Relaxed crystal structures

Sr2TbMoO6 (C2/m), relaxed in r2SCAN+U:
{"group": "C2/m", "cell": {"a": 9.974, "b": 5.882, "c": 5.899, "beta": 125.59}, "sites": [["Sr", "4i", 0.2475, 0, 0.7306], ["Tb", "2a", 0, 0, 0], ["Mo", "2d", 0, 0.5, 0.5], ["O", "4i", 0.2735, 0, 0.1851], ["O", "8j", 0.0504, 0.2611, 0.3154]]}

Sr2MnMoO6 (P21/c), relaxed in r2SCAN+U:
{"group": "P2_1/n", "cell": {"a": 5.661, "b": 5.676, "c": 7.996, "beta": 90.11}, "sites": [["Sr", "4e", 0.9952, 0.0281, 0.2495], ["Mn", "2c", 0, 0.5, 0], ["Mo", "2b", 0.5, 0, 0], ["O", "4e", 0.063, 0.4873, 0.2642], ["O", "4e", 0.7023, 0.2684, 0.0339], ["O", "4e", 0.2333, 0.2046, 0.9679]]}

MgMnMo3O8 (P63mc), relaxed in r2SCAN+U:
{"group": "P6_3mc", "cell": {"a": 5.791, "c": 10.046}, "sites": [["Mn", "2b", "1/3", "2/3", 0.947], ["Mg", "2b", "1/3", "2/3", 0.5099], ["Mo", "6c", 0.1457, 0.8543, 0.2472], ["O", "2a", 0, 0, 0.3883], ["O", "2b", "1/3", "2/3", 0.1464], ["O", "6c", 0.4845, 0.5155, 0.3618], ["O", "6c", 0.1679, 0.8321, 0.6323]]}

GaCrMo2O8 (Immm), relaxed in r2SCAN+U:
{"group": "Immm", "cell": {"a": 6.366, "b": 6.466, "c": 6.165}, "sites": [["Cr", "2a", 0, 0, 0], ["Ga", "2c", 0.5, 0.5, 0], ["Mo", "4j", 0.5, 0, 0.2505], ["O", "8m", 0.2011, 0, 0.248], ["O", "4g", 0, 0.3037, 0], ["O", "4h", 0, 0.3011, 0.5]]}

GaCrMo2O8 (Immm), relaxed in HSE06:
{"group": "Immm", "cell": {"a": 6.423, "b": 6.665, "c": 5.789}, "sites": [["Cr", "2a", 0, 0, 0], ["Ga", "2c", 0.5, 0.5, 0], ["Mo", "4j", 0.5, 0, 0.2311], ["O", "8m", 0.2071, 0, 0.2441], ["O", "4g", 0, 0.3087, 0], ["O", "4h", 0, 0.284, 0.5]]}

GaCrMo2O8 (Immm), relaxed in r2SCAN:
{"group": "Immm", "cell": {"a": 6.43, "b": 6.714, "c": 5.788}, "sites": [["Cr", "2a", 0, 0, 0], ["Ga", "2c", 0.5, 0.5, 0], ["Mo", "4j", 0.5, 0, 0.2691], ["O", "8m", 0.2037, 0, 0.2526], ["O", "4g", 0, 0.2836, 0], ["O", "4h", 0, 0.3081, 0.5]]}

GaCrMo2O8 (Cmm2), relaxed in r2SCAN+U:
{"group": "Cmm2", "cell": {"a": 6.423, "b": 6.427, "c": 6.167}, "sites": [["Cr", "2a", 0, 0, 0], ["Mo", "2a", 0, 0, 0.4845], ["Ga", "2b", 0, 0.5, 0.2591], ["Mo", "2b", 0, 0.5, 0.7758], ["O", "4d", 0.1948, 0, 0.2494], ["O", "4d", 0.2019, 0, 0.7487], ["O", "4e", 0, 0.305, 1.0097], ["O", "4e", 0, 0.2978, 0.5091]]}

GaCrMo2O8 (Cm), relaxed in r2SCAN+U:
{"group": "Cm", "cell": {"a": 12.116, "b": 3.911, "c": 6.492, "beta": 106.9}, "sites": [["Cr", "2a", 0.197, 0, 0.31], ["Ga", "2a", 0.7887, 0, 0.6784], ["Mo", "2a", 0.0978, 0, 0.7168], ["Mo", "2a", 0.8848, 0, 0.2661], ["O", "2a", 0.1339, 0, -0.0019], ["O", "2a", 0.8528, 0, 0.9849], ["O", "2a", 0.2518, 0, 0.6389], ["O", "2a", 0.7303, 0, 0.3384], ["O", "2a", 0.0506, 0, 0.3697], ["O", "2a", 0.93, 0, 0.6142], ["O", "2a", 0.3581, 0, 0.2929], ["O", "2a", 0.626, 0, 0.6898]]}
